Relaxed point defects in Mg2CdZnSe4 (I-42m)

Each is one defect in a periodic cell, named by the atoms that it adds and removes. Nearby atoms may have rearranged, and its site needn't be the most stable one. Unless it was free, the lattice is the bulk crystal's, which may come from another functional.

Bi in place of one Mg atom (BiCd6Mg11Se24Zn6, charge +3), relaxed in r2SCAN+rVV10:
48
Lattice="2.9591 -8.8773 -5.8528 2.9591 8.8773 -5.8528 8.8773 -2.9591 5.8528" pbc="T T T"
Mg 5.916 -2.988 -8.775
Se 7.284 -4.497 -7.256
Se 4.545 -1.383 -7.337
Se 10.447 -1.413 -7.275
Se 7.363 1.368 -7.237
Se 4.463 4.55 -7.198
Zn 6.003 -6.077 -5.931
Cd 8.893 -2.983 -5.823
Zn 5.792 -0.045 -5.769
Se 4.589 -4.465 -4.527
Se 13.191 -1.455 -4.507
Se 7.342 -7.328 -4.384
Se 10.481 -4.507 -4.4
Se 7.322 -1.37 -4.437
Se 4.514 1.418 -4.361
Se 10.41 1.388 -4.391
Se 4.532 7.275 -4.38
Se 7.309 4.508 -4.327
Mg 6.003 -8.94 -2.99
Bi 2.958 -5.896 -2.952
Mg 8.907 -5.906 -2.956
Mg 11.776 -2.995 -2.851
Mg 5.988 -2.886 -2.88
Mg 2.96 -0.013 -2.93
Mg 8.828 0.022 -2.907
Mg 5.889 2.962 -2.863
Se 10.289 -7.49 -1.498
Se 7.5 -4.36 -1.493
Se 4.357 -1.569 -1.473
Se 10.227 -1.562 -1.48
Se 1.551 1.551 -1.489
Se 7.463 1.572 -1.447
Se 10.264 4.321 -1.439
Zn 8.801 -8.748 -0.085
Cd 11.726 -5.808 -0.112
Cd 0.11 -0.115 -0.108
Zn 8.851 -2.957 0.001
Cd 5.95 -0.022 -0.002
Zn 8.856 2.931 0.004
Cd 5.995 -5.784 0.084
Zn 3.106 -2.896 0.089
Cd 11.708 -0.122 0.092
Se 10.262 -4.345 1.463
Se 7.476 -1.587 1.464
Se 10.276 1.578 1.457
Mg 8.816 -5.871 2.865
Mg 8.88 -0.017 2.882
Mg 5.946 -2.957 2.952

Bi in place of one Mg atom (BiCd6Mg11Se24Zn6, charge +1), loosely relaxed in r2SCAN+rVV10:
48
Lattice="2.9591 -8.8773 -5.8528 2.9591 8.8773 -5.8528 8.8773 -2.9591 5.8528" pbc="T T T"
Mg 5.917 -2.975 -8.773
Bi 5.94 2.946 -8.759
Se 7.347 -4.524 -7.349
Se 4.551 -1.369 -7.33
Se 10.443 -1.44 -7.321
Se 7.491 1.244 -7.128
Se 4.387 4.64 -7.135
Zn 5.993 -5.953 -5.923
Cd 8.878 -2.982 -5.85
Zn 5.903 -0.077 -5.764
Se 4.662 -4.369 -4.551
Se 13.123 -1.553 -4.543
Se 7.305 -7.321 -4.393
Se 10.419 -4.554 -4.394
Se 7.356 -1.423 -4.356
Se 4.537 1.385 -4.38
Se 7.334 4.508 -4.383
Se 4.511 7.322 -4.364
Se 10.49 1.355 -4.346
Mg 5.977 -8.931 -2.948
Mg 8.869 -5.936 -2.93
Mg 11.783 -3.018 -2.908
Mg 5.974 -2.929 -2.861
Mg 2.972 0 -2.916
Mg 8.89 -0.007 -2.899
Mg 5.946 2.945 -2.928
Se 10.265 -7.491 -1.459
Se 10.277 -1.582 -1.451
Se 7.484 1.547 -1.46
Se 1.565 1.565 -1.469
Se 10.242 4.325 -1.467
Se 7.501 -4.378 -1.44
Se 4.351 -1.571 -1.45
Zn 8.823 -8.86 -0.059
Cd 11.785 -5.842 -0.078
Cd 0.053 -0.086 -0.091
Zn 8.877 -2.957 0.015
Cd 5.925 -0.001 0.001
Zn 8.856 2.938 0.007
Cd 6.017 -5.896 0.101
Zn 3.015 -2.907 0.08
Cd 11.757 -0.058 0.092
Se 10.281 -4.347 1.477
Se 7.481 -1.568 1.46
Se 10.247 1.572 1.491
Mg 8.854 -5.881 2.911
Mg 5.936 -2.967 2.924
Mg 8.864 -0.007 2.927

Bi in place of one Mg atom (BiCd6Mg11Se24Zn6, charge -1), loosely relaxed in r2SCAN+rVV10:
48
Lattice="2.9591 -8.8773 -5.8528 2.9591 8.8773 -5.8528 8.8773 -2.9591 5.8528" pbc="T T T"
Mg 5.885 -2.947 -8.776
Mg 8.919 -0.119 -8.807
Se 7.335 -4.533 -7.391
Se 4.42 -1.41 -7.363
Se 10.445 -1.518 -7.348
Se 4.418 4.677 -7.182
Se 7.638 0.844 -6.9
Zn 5.944 -5.956 -5.971
Zn 11.658 -0.007 -5.854
Cd 8.811 -2.953 -5.837
Cd 14.615 -2.827 -5.826
Zn 5.84 -0.258 -5.753
Cd 2.963 2.941 -5.832
Zn 5.836 6.048 -5.75
Se 4.676 -4.334 -4.686
Se 10.326 1.543 -4.493
Se 7.271 -7.324 -4.406
Se 10.448 -4.526 -4.441
Se 13.107 -1.269 -4.434
Se 4.537 1.355 -4.403
Se 4.379 7.421 -4.39
Se 7.239 4.624 -4.319
Se 7.263 -1.545 -4.221
Mg 8.907 -5.943 -2.998
Mg 11.833 -2.892 -3.023
Mg 8.883 0.041 -3.028
Mg 5.945 2.934 -2.956
Mg 2.994 -0.03 -2.911
Mg 5.875 -3.167 -2.749
Bi 3.624 -5.71 -2.407
Se 10.184 -7.571 -1.535
Se 10.305 -1.49 -1.511
Se 1.543 1.512 -1.492
Se 7.488 1.547 -1.475
Se 10.312 4.324 -1.48
Se 7.71 -4.35 -1.45
Se 4.352 -1.577 -1.411
Cd 5.715 -5.621 -0.238
Cd 11.68 -5.948 -0.138
Zn 8.993 -2.893 -0.005
Cd 5.933 0.001 -0.001
Zn 8.885 2.966 -0.036
Se 7.502 -1.581 1.439
Se 10.314 -4.356 1.464
Se 10.257 1.555 1.459
Mg 8.851 -5.944 2.839
Mg 5.974 -3 2.931
Mg 8.88 -0.018 2.916

Bi in place of one Mg atom (BiCd6Mg11Se24Zn6, atomic moments summing to 0.7 μB), loosely relaxed in r2SCAN+rVV10:
48
Lattice="2.9591 -8.8773 -5.8528 2.9591 8.8773 -5.8528 8.8773 -2.9591 5.8528" pbc="T T T"
Mg 5.914 -2.979 -8.786
Se 7.369 -4.549 -7.4
Se 4.508 -1.383 -7.375
Se 10.464 -1.466 -7.314
Se 7.532 1.075 -7.076
Se 4.261 4.685 -7.084
Zn 5.964 -5.99 -6.013
Cd 8.858 -2.986 -5.863
Cd 14.731 -2.942 -5.837
Zn 5.867 -0.157 -5.77
Zn 11.829 -0.064 -5.837
Cd 8.931 2.928 -5.801
Zn 5.874 5.978 -5.775
Se 4.699 -4.326 -4.743
Se 7.292 -7.323 -4.44
Se 10.44 -4.525 -4.398
Se 13.265 -1.35 -4.39
Se 4.523 1.35 -4.392
Se 10.468 1.351 -4.354
Se 7.309 4.505 -4.427
Se 4.479 7.364 -4.354
Se 7.334 -1.466 -4.325
Mg 6.006 -8.951 -2.957
Mg 8.867 -5.937 -2.98
Mg 11.861 -2.917 -3
Mg 5.961 2.917 -2.971
Mg 5.911 -3.022 -2.898
Mg 2.957 -0.052 -2.942
Mg 8.887 -0.021 -2.915
Mg 8.87 5.877 -2.943
Bi 3.433 -5.55 -2.51
Se 10.196 -7.536 -1.515
Se 7.49 -4.419 -1.466
Se 4.328 -1.612 -1.459
Se 10.267 -1.612 -1.476
Se 1.536 1.499 -1.513
Se 7.482 1.533 -1.465
Se 10.239 4.348 -1.453
Cd 11.723 -5.881 -0.177
Zn 8.862 -2.987 -0.023
Cd 5.909 -0.032 -0.026
Zn 8.854 2.943 0.002
Cd 11.731 -0.094 0.081
Se 10.264 -4.384 1.436
Se 7.464 -1.601 1.436
Se 10.227 1.551 1.495
Mg 8.816 -5.885 2.9
Mg 8.842 -0.036 2.921

Bi in place of one Mg atom (BiCd6Mg11Se24Zn6, charge +2, atomic moments summing to 0.6 μB), relaxed in r2SCAN+rVV10:
48
Lattice="2.9591 -8.8773 -5.8528 2.9591 8.8773 -5.8528 8.8773 -2.9591 5.8528" pbc="T T T"
Mg 5.914 -2.984 -8.773
Se 7.311 -4.516 -7.303
Se 4.548 -1.368 -7.336
Se 10.436 -1.42 -7.301
Se 7.423 1.316 -7.184
Se 4.414 4.598 -7.172
Zn 5.994 -6.014 -5.919
Cd 8.879 -2.98 -5.841
Zn 5.842 -0.046 -5.766
Se 4.623 -4.403 -4.541
Se 13.147 -1.496 -4.539
Se 7.32 -7.327 -4.388
Se 10.445 -4.527 -4.402
Se 7.333 -1.389 -4.404
Se 4.518 1.409 -4.369
Se 10.446 1.378 -4.379
Se 7.317 4.516 -4.356
Se 4.518 7.296 -4.374
Mg 5.98 -8.933 -2.971
Mg 8.884 -5.916 -2.952
Bi 2.963 -5.909 -2.938
Mg 11.778 -3.002 -2.889
Mg 5.982 -2.897 -2.874
Mg 2.961 -0.006 -2.925
Mg 8.857 0.013 -2.911
Mg 5.916 2.957 -2.895
Se 10.28 -7.481 -1.491
Se 7.498 -4.364 -1.476
Se 4.352 -1.568 -1.463
Se 10.249 -1.569 -1.475
Se 1.558 1.56 -1.478
Se 7.47 1.558 -1.455
Se 10.252 4.328 -1.454
Zn 8.808 -8.788 -0.092
Cd 11.752 -5.818 -0.104
Cd 0.082 -0.098 -0.099
Zn 8.858 -2.952 -0.001
Cd 5.935 -0.012 0
Zn 8.853 2.936 0.003
Cd 6.003 -5.825 0.088
Zn 3.054 -2.903 0.075
Cd 11.725 -0.089 0.089
Se 10.267 -4.341 1.462
Se 7.476 -1.577 1.46
Se 10.258 1.576 1.472
Mg 8.829 -5.87 2.879
Mg 5.936 -2.956 2.94
Mg 8.872 -0.013 2.902

Bi in place of one Mg atom (BiCd6Mg11Se24Zn6, charge +2, atomic moments summing to 0.7 μB), relaxed in HSE06:
48
Lattice="2.9591 -8.8773 -5.8528 2.9591 8.8773 -5.8528 8.8773 -2.9591 5.8528" pbc="T T T"
Mg 5.914 -2.986 -8.774
Se 7.312 -4.513 -7.311
Se 4.54 -1.383 -7.343
Se 10.435 -1.417 -7.305
Se 7.415 1.325 -7.204
Se 4.423 4.587 -7.197
Zn 5.992 -6.013 -5.925
Cd 8.878 -2.98 -5.842
Zn 5.836 -0.057 -5.769
Se 4.605 -4.408 -4.516
Se 13.167 -1.493 -4.514
Se 7.322 -7.329 -4.384
Se 10.444 -4.525 -4.397
Se 7.333 -1.395 -4.396
Se 4.518 1.41 -4.362
Se 10.438 1.381 -4.371
Se 4.512 7.296 -4.372
Se 7.321 4.511 -4.346
Mg 5.981 -8.934 -2.976
Mg 8.884 -5.917 -2.954
Bi 2.964 -5.911 -2.935
Mg 11.778 -3.006 -2.887
Mg 5.979 -2.895 -2.866
Mg 2.962 -0.002 -2.923
Mg 8.854 0.01 -2.908
Mg 5.917 2.957 -2.892
Se 10.283 -7.476 -1.497
Se 7.5 -4.363 -1.484
Se 4.352 -1.559 -1.469
Se 10.253 -1.568 -1.482
Se 1.551 1.561 -1.49
Se 7.467 1.555 -1.46
Se 10.256 4.333 -1.465
Zn 8.813 -8.788 -0.085
Cd 11.749 -5.82 -0.1
Cd 0.084 -0.099 -0.105
Zn 8.861 -2.95 0.004
Cd 5.932 -0.009 0
Zn 8.858 2.936 0.002
Cd 6.005 -5.822 0.085
Zn 3.057 -2.905 0.077
Cd 11.726 -0.091 0.092
Se 10.276 -4.341 1.471
Se 7.47 -1.569 1.465
Se 10.264 1.572 1.48
Mg 8.83 -5.867 2.874
Mg 5.936 -2.95 2.937
Mg 8.867 -0.01 2.9

Bi in place of one Mg atom (BiCd6Mg11Se24Zn6, charge +1), relaxed in HSE06:
48
Lattice="2.9591 -8.8773 -5.8528 2.9591 8.8773 -5.8528 8.8773 -2.9591 5.8528" pbc="T T T"
Mg 5.919 -2.976 -8.773
Bi 5.94 2.948 -8.762
Se 7.346 -4.525 -7.352
Se 4.545 -1.38 -7.338
Se 10.438 -1.438 -7.325
Se 4.389 4.624 -7.156
Se 7.478 1.259 -7.147
Zn 5.987 -5.954 -5.92
Cd 8.879 -2.984 -5.851
Zn 5.895 -0.075 -5.768
Se 4.651 -4.372 -4.532
Se 13.135 -1.546 -4.523
Se 7.313 -7.325 -4.391
Se 10.418 -4.553 -4.387
Se 7.359 -1.422 -4.355
Se 4.532 1.389 -4.368
Se 7.335 4.508 -4.376
Se 4.507 7.326 -4.358
Se 10.488 1.357 -4.341
Mg 5.976 -8.925 -2.949
Mg 8.869 -5.937 -2.931
Mg 11.785 -3.019 -2.909
Mg 5.976 -2.925 -2.864
Mg 2.973 -0.004 -2.915
Mg 8.89 -0.007 -2.896
Mg 5.947 2.944 -2.925
Se 10.273 -7.483 -1.468
Se 7.499 -4.378 -1.451
Se 4.356 -1.569 -1.456
Se 10.281 -1.58 -1.456
Se 7.48 1.542 -1.462
Se 1.563 1.56 -1.48
Se 10.248 4.331 -1.473
Zn 8.832 -8.86 -0.059
Cd 11.788 -5.845 -0.075
Cd 0.053 -0.081 -0.09
Zn 8.877 -2.958 0.016
Cd 5.926 -0.005 0.002
Zn 8.863 2.937 0.008
Cd 6.017 -5.894 0.097
Zn 3.007 -2.911 0.075
Cd 11.759 -0.059 0.095
Se 10.287 -4.352 1.482
Se 7.477 -1.564 1.468
Se 10.252 1.566 1.502
Mg 8.854 -5.88 2.912
Mg 5.935 -2.963 2.925
Mg 8.862 -0.009 2.929

Bi in place of one Mg atom (BiCd6Mg11Se24Zn6, atomic moments summing to 0.6 μB), relaxed in HSE06:
48
Lattice="2.9591 -8.8773 -5.8528 2.9591 8.8773 -5.8528 8.8773 -2.9591 5.8528" pbc="T T T"
Mg 5.916 -2.968 -8.782
Se 7.371 -4.536 -7.398
Se 4.507 -1.383 -7.369
Se 10.452 -1.449 -7.316
Se 7.521 1.132 -7.087
Se 4.278 4.687 -7.083
Zn 5.973 -5.984 -6.002
Cd 8.87 -2.985 -5.859
Cd 14.739 -2.933 -5.829
Zn 5.88 -0.146 -5.77
Zn 11.845 -0.07 -5.827
Cd 8.949 2.938 -5.773
Zn 5.896 5.987 -5.773
Se 4.697 -4.335 -4.704
Se 7.303 -7.33 -4.431
Se 10.43 -4.531 -4.382
Se 13.27 -1.359 -4.363
Se 4.525 1.358 -4.38
Se 7.322 4.512 -4.407
Se 7.35 -1.459 -4.317
Se 10.486 1.356 -4.336
Se 4.485 7.371 -4.347
Mg 8.863 -5.941 -2.968
Mg 11.858 -2.925 -2.993
Mg 5.961 2.927 -2.963
Mg 5.995 -8.931 -2.946
Mg 5.923 -3.01 -2.897
Mg 2.957 -0.042 -2.94
Mg 8.898 -0.014 -2.905
Mg 8.872 5.897 -2.93
Bi 3.399 -5.547 -2.527
Se 10.207 -7.527 -1.506
Se 7.487 -4.415 -1.464
Se 4.34 -1.597 -1.472
Se 10.274 -1.608 -1.47
Se 1.538 1.506 -1.512
Se 7.483 1.538 -1.467
Se 10.247 4.364 -1.456
Cd 11.741 -5.888 -0.155
Zn 8.867 -2.988 -0.01
Cd 5.915 -0.027 -0.026
Zn 8.864 2.951 0.005
Cd 11.737 -0.084 0.088
Se 7.463 -1.588 1.447
Se 10.276 -4.39 1.45
Se 10.232 1.554 1.51
Mg 8.826 -5.875 2.919
Mg 8.842 -0.03 2.928

Bi in place of one Mg atom (BiCd6Mg11Se24Zn6, charge -1), relaxed in HSE06:
48
Lattice="2.9591 -8.8773 -5.8528 2.9591 8.8773 -5.8528 8.8773 -2.9591 5.8528" pbc="T T T"
Mg 5.882 -2.945 -8.775
Mg 8.91 -0.109 -8.815
Se 7.333 -4.529 -7.394
Se 10.434 -1.502 -7.362
Se 4.425 -1.402 -7.368
Se 4.433 4.67 -7.19
Se 7.634 0.877 -6.92
Zn 5.939 -5.959 -5.97
Cd 8.82 -2.955 -5.842
Cd 14.618 -2.831 -5.828
Zn 11.675 -0.017 -5.846
Cd 2.963 2.941 -5.837
Zn 5.844 6.049 -5.752
Zn 5.846 -0.241 -5.748
Se 4.68 -4.327 -4.676
Se 10.332 1.535 -4.489
Se 7.277 -7.328 -4.406
Se 10.434 -4.535 -4.428
Se 13.12 -1.286 -4.414
Se 4.529 1.362 -4.388
Se 4.376 7.42 -4.386
Se 7.248 4.614 -4.32
Se 7.278 -1.541 -4.223
Mg 8.899 -5.952 -2.993
Mg 11.829 -2.898 -3.027
Mg 8.889 0.043 -3.024
Mg 5.943 2.935 -2.952
Mg 2.988 -0.031 -2.911
Mg 5.873 -3.15 -2.761
Bi 3.619 -5.688 -2.422
Se 10.19 -7.562 -1.533
Se 7.681 -4.359 -1.461
Se 10.299 -1.502 -1.514
Se 1.536 1.509 -1.501
Se 7.483 1.54 -1.482
Se 10.315 4.318 -1.491
Se 4.356 -1.57 -1.424
Cd 5.719 -5.635 -0.224
Cd 11.693 -5.944 -0.135
Zn 8.976 -2.905 -0.006
Cd 5.932 0 -0.001
Zn 8.884 2.96 -0.032
Se 10.314 -4.363 1.469
Se 7.496 -1.576 1.45
Se 10.262 1.551 1.469
Mg 8.856 -5.952 2.843
Mg 5.972 -2.998 2.936
Mg 8.876 -0.015 2.921

Bi in place of one Mg atom (BiCd6Mg11Se24Zn6, charge +3), loosely relaxed in HSE06:
48
Lattice="2.9591 -8.8773 -5.8528 2.9591 8.8773 -5.8528 8.8773 -2.9591 5.8528" pbc="T T T"
Mg 5.915 -2.998 -8.772
Se 7.281 -4.501 -7.261
Se 4.541 -1.396 -7.337
Se 10.443 -1.413 -7.278
Se 7.358 1.385 -7.258
Se 4.476 4.531 -7.237
Zn 6.012 -6.087 -5.935
Cd 8.886 -2.984 -5.826
Zn 5.787 -0.058 -5.753
Se 4.555 -4.475 -4.486
Se 13.22 -1.436 -4.478
Se 7.346 -7.339 -4.373
Se 10.476 -4.503 -4.396
Se 7.319 -1.383 -4.422
Se 10.4 1.388 -4.387
Se 4.528 7.265 -4.377
Se 4.512 1.425 -4.349
Se 7.316 4.505 -4.314
Mg 6.006 -8.953 -2.997
Mg 8.907 -5.904 -2.965
Bi 2.959 -5.905 -2.942
Mg 5.99 -2.879 -2.86
Mg 2.958 -0.006 -2.929
Mg 8.821 0.02 -2.906
Mg 5.891 2.967 -2.855
Mg 11.775 -3.005 -2.85
Se 10.295 -7.481 -1.516
Se 7.506 -4.361 -1.503
Se 4.358 -1.555 -1.479
Se 10.23 -1.562 -1.495
Se 1.545 1.556 -1.501
Se 7.457 1.566 -1.451
Se 10.272 4.328 -1.448
Zn 8.799 -8.734 -0.101
Cd 11.71 -5.805 -0.122
Cd 0.125 -0.124 -0.118
Zn 8.852 -2.95 0.001
Cd 5.948 -0.019 0
Zn 8.859 2.931 0.003
Cd 6.01 -5.768 0.091
Zn 3.122 -2.894 0.092
Cd 11.697 -0.132 0.102
Se 10.269 -4.341 1.469
Se 7.469 -1.58 1.467
Se 10.282 1.573 1.462
Mg 8.81 -5.862 2.846
Mg 8.875 -0.013 2.874
Mg 5.948 -2.949 2.954

V in place of one Cd atom (Cd5Mg12Se24VZn6, charge +3), loosely relaxed in r2SCAN+rVV10:
48
Lattice="2.9591 -8.8773 -5.8528 2.9591 8.8773 -5.8528 8.8773 -2.9591 5.8528" pbc="T T T"
V 5.911 -0.009 -11.686
Mg 5.835 -2.955 -8.743
Se 7.239 -4.55 -7.345
Se 4.541 -1.359 -7.293
Se 10.374 -1.431 -7.325
Se 7.3 1.383 -7.254
Se 4.515 4.473 -7.3
Cd 2.967 2.875 -5.853
Cd 8.777 -2.975 -5.847
Zn 5.904 0.005 -5.773
Zn 5.973 -5.822 -5.709
Se 13.405 -1.579 -4.615
Se 4.343 7.494 -4.597
Se 7.334 -7.339 -4.425
Se 4.462 -4.506 -4.39
Se 10.415 -4.51 -4.43
Se 7.294 -1.406 -4.365
Se 10.482 1.385 -4.367
Se 4.492 1.39 -4.322
Se 7.313 4.547 -4.343
Mg 5.92 -8.79 -2.895
Mg 3.021 -5.933 -2.881
Mg 8.865 -5.911 -2.933
Mg 5.909 -2.97 -2.915
Mg 11.822 -3.045 -2.922
Mg 2.963 -0.086 -2.946
Mg 8.898 -0.035 -2.948
Mg 5.908 2.958 -2.907
Se 10.29 -7.474 -1.469
Se 7.466 -4.375 -1.468
Se 10.317 -1.581 -1.516
Se 7.574 1.618 -1.507
Se 4.374 -1.537 -1.429
Se 10.471 4.541 -1.256
Se 1.355 1.366 -1.245
Zn 8.759 -8.78 -0.152
Zn 3.071 -3.064 -0.111
Zn 8.89 -2.964 -0.081
Cd 5.932 -5.911 0.018
Cd 11.825 -5.867 -0.014
Cd 6.006 0.042 -0.047
Zn 8.811 2.86 0.139
Se 10.245 -4.331 1.439
Se 7.522 -1.568 1.41
Se 10.314 1.515 1.469
Mg 8.977 -5.945 2.893
Mg 5.922 -2.855 2.878
Mg 8.817 0.009 2.887

V in place of one Cd atom (Cd5Mg12Se24VZn6, charge -1, atomic moments summing to 3 μB), loosely relaxed in r2SCAN+rVV10:
48
Lattice="2.9591 -8.8773 -5.8528 2.9591 8.8773 -5.8528 8.8773 -2.9591 5.8528" pbc="T T T"
Mg 5.931 -2.92 -8.836
Mg 8.83 -0.01 -8.827
Mg 5.888 2.917 -8.829
Se 7.335 -4.472 -7.344
Se 4.522 -1.398 -7.326
Se 10.437 -1.364 -7.344
Se 7.304 1.394 -7.31
Se 4.53 4.49 -7.32
Zn 5.946 -5.86 -5.86
Cd 2.962 -2.952 -5.854
Cd 8.908 -2.941 -5.876
Zn 5.904 -0.004 -5.849
Zn 11.872 -0.037 -5.82
Cd 8.876 2.934 -5.83
Cd 2.959 2.95 -5.846
Zn 5.875 5.928 -5.832
Se 13.313 -1.49 -4.483
Se 4.463 7.369 -4.475
Se 7.315 -7.291 -4.377
Se 4.525 -4.506 -4.371
Se 10.418 -4.522 -4.374
Se 7.328 -1.395 -4.394
Se 4.496 1.364 -4.368
Se 10.479 1.403 -4.372
Se 7.301 4.512 -4.388
Mg 11.871 -2.937 -2.973
Mg 8.876 -5.918 -2.899
Mg 5.927 -2.95 -2.915
Mg 8.894 0.008 -2.927
Mg 5.904 2.946 -2.925
Mg 11.839 3.009 -2.855
Mg 8.867 5.886 -2.902
Mg 2.906 -0.004 -2.849
Se 10.278 -7.488 -1.455
Se 10.28 -1.576 -1.47
Se 7.444 1.523 -1.459
Se 7.472 -4.356 -1.437
Se 4.357 -1.584 -1.445
Se 1.596 1.601 -1.403
Se 10.218 4.322 -1.422
Zn 8.885 -2.955 0.018
Cd 5.897 -0.022 0.036
Zn 8.831 2.939 0.001
Se 10.278 -4.357 1.469
Se 7.486 -1.572 1.497
Se 10.263 1.552 1.462
Mg 8.916 -0.01 2.963
V 8.916 -3.015 5.642

V in place of one Cd atom (Cd5Mg12Se24VZn6, charge -3), relaxed in r2SCAN+rVV10:
48
Lattice="2.9591 -8.8773 -5.8528 2.9591 8.8773 -5.8528 8.8773 -2.9591 5.8528" pbc="T T T"
Mg 5.91 -2.958 -8.816
Mg 8.822 -0.025 -8.847
Mg 5.9 2.914 -8.806
Se 10.433 -1.367 -7.377
Se 4.51 4.494 -7.35
Se 7.305 -4.522 -7.345
Se 4.506 -1.419 -7.315
Se 7.319 1.384 -7.304
Zn 5.879 -5.934 -5.911
Zn 5.907 -0.012 -5.857
Cd 2.945 -2.977 -5.809
Cd 8.909 -2.946 -5.846
Zn 11.887 -0.074 -5.801
Cd 2.96 2.973 -5.817
Cd 8.871 2.962 -5.789
Zn 5.822 5.967 -5.816
Se 13.369 -1.531 -4.486
Se 4.349 7.417 -4.49
Se 7.273 -7.298 -4.403
Se 4.53 -4.558 -4.383
Se 10.439 -4.572 -4.383
Se 7.287 -1.404 -4.377
Se 4.52 1.37 -4.38
Se 10.457 1.355 -4.386
Se 7.261 4.555 -4.394
Mg 11.876 -2.974 -2.996
Mg 8.859 -5.953 -2.936
Mg 5.897 -2.978 -2.925
Mg 2.936 -0.001 -2.917
Mg 8.87 -0.009 -2.939
Mg 5.915 2.953 -2.937
Mg 11.802 2.953 -2.915
Mg 8.87 5.902 -2.932
Se 10.261 -7.493 -1.462
Se 7.481 -4.366 -1.471
Se 4.322 -1.592 -1.477
Se 10.316 -1.567 -1.512
Se 7.5 1.575 -1.475
Se 1.476 1.462 -1.413
Se 10.337 4.436 -1.426
Zn 8.909 -2.953 -0.036
Cd 5.898 -0.005 0.007
Zn 8.921 2.978 -0.024
Se 7.491 -1.599 1.441
Se 10.243 -4.356 1.47
Se 10.232 1.537 1.488
Mg 8.86 -0.045 2.952
V 8.859 -2.974 5.783

V in place of one Cd atom (Cd5Mg12Se24VZn6, charge -2, atomic moments summing to 3.5 μB), relaxed in r2SCAN+rVV10:
48
Lattice="2.9591 -8.8773 -5.8528 2.9591 8.8773 -5.8528 8.8773 -2.9591 5.8528" pbc="T T T"
Mg 5.936 -2.933 -8.831
Mg 8.824 -0.005 -8.809
Mg 5.888 2.902 -8.837
Se 7.334 -4.482 -7.335
Se 4.532 -1.394 -7.332
Se 10.438 -1.34 -7.333
Se 7.303 1.403 -7.295
Se 4.524 4.469 -7.326
Zn 5.942 -5.867 -5.856
Cd 2.969 -2.946 -5.851
Cd 8.917 -2.932 -5.856
Zn 5.905 -0.001 -5.837
Zn 11.902 -0.043 -5.804
Cd 8.882 2.94 -5.799
Cd 2.957 2.952 -5.808
Zn 5.861 5.917 -5.831
Se 13.36 -1.514 -4.524
Se 4.473 7.368 -4.458
Se 7.3 -7.29 -4.369
Se 4.524 -4.508 -4.369
Se 10.432 -4.53 -4.364
Se 7.321 -1.389 -4.378
Se 10.498 1.405 -4.359
Se 7.299 4.521 -4.382
Se 4.488 1.345 -4.348
Mg 11.897 -2.924 -2.994
Mg 8.87 -5.916 -2.903
Mg 5.917 -2.947 -2.915
Mg 8.9 0.016 -2.931
Mg 5.898 2.948 -2.936
Mg 8.864 5.939 -2.911
Mg 2.875 -0.02 -2.833
Mg 11.854 3.024 -2.836
Se 10.272 -7.469 -1.452
Se 10.303 -1.569 -1.489
Se 7.448 1.535 -1.469
Se 10.178 4.337 -1.487
Se 7.465 -4.358 -1.446
Se 4.342 -1.593 -1.445
Se 1.579 1.612 -1.415
Zn 8.898 -2.96 -0.011
Cd 5.889 -0.018 0.036
Zn 8.84 2.943 -0.003
Se 10.27 -4.357 1.455
Se 7.499 -1.579 1.463
Se 10.239 1.556 1.48
Mg 8.878 -0.033 2.976
V 8.936 -3.072 5.598

V in place of one Cd atom (Cd5Mg12Se24VZn6, atomic moments summing to 2.5 μB), relaxed in r2SCAN+rVV10:
48
Lattice="2.9591 -8.8773 -5.8528 2.9591 8.8773 -5.8528 8.8773 -2.9591 5.8528" pbc="T T T"
Mg 5.914 -2.927 -8.816
Se 7.314 -4.491 -7.344
Se 4.516 -1.394 -7.317
Se 10.431 -1.38 -7.337
Se 7.306 1.39 -7.306
Se 4.529 4.497 -7.329
Cd 8.879 -2.946 -5.869
Zn 5.89 5.934 -5.856
Zn 5.955 -5.872 -5.839
Cd 2.959 -2.946 -5.84
Zn 5.905 -0.006 -5.844
Cd 8.87 2.951 -5.846
Se 13.315 -1.469 -4.478
Se 4.447 7.393 -4.476
Se 7.33 -7.299 -4.385
Se 4.533 -4.504 -4.381
Se 10.426 -4.522 -4.397
Se 7.318 -1.396 -4.391
Se 4.51 1.394 -4.378
Se 10.454 1.38 -4.393
Se 7.298 4.532 -4.394
Mg 5.891 -8.868 -2.962
Mg 2.967 -5.944 -2.96
Mg 11.864 -2.957 -2.966
Mg 8.88 -5.91 -2.909
Mg 5.928 -2.95 -2.912
Mg 2.952 0.021 -2.886
Mg 8.889 -0.012 -2.928
Mg 11.828 2.944 -2.913
Mg 5.914 2.961 -2.925
Mg 8.87 5.905 -2.917
Se 10.281 -7.474 -1.454
Se 4.357 -1.564 -1.451
Se 10.29 -1.581 -1.476
Se 7.464 1.534 -1.473
Se 7.482 -4.353 -1.44
Se 1.558 1.555 -1.353
Se 10.237 4.313 -1.416
Zn 8.902 -8.896 -0.001
Zn 8.895 -2.963 0.012
Cd 5.92 -0.015 0.022
Cd 11.838 -0.009 -0.009
Zn 8.825 2.897 0.031
Se 10.275 -4.351 1.496
Se 7.497 -1.573 1.486
Se 10.273 1.534 1.474
Mg 8.899 -0.017 2.969
V 8.842 -2.996 5.73
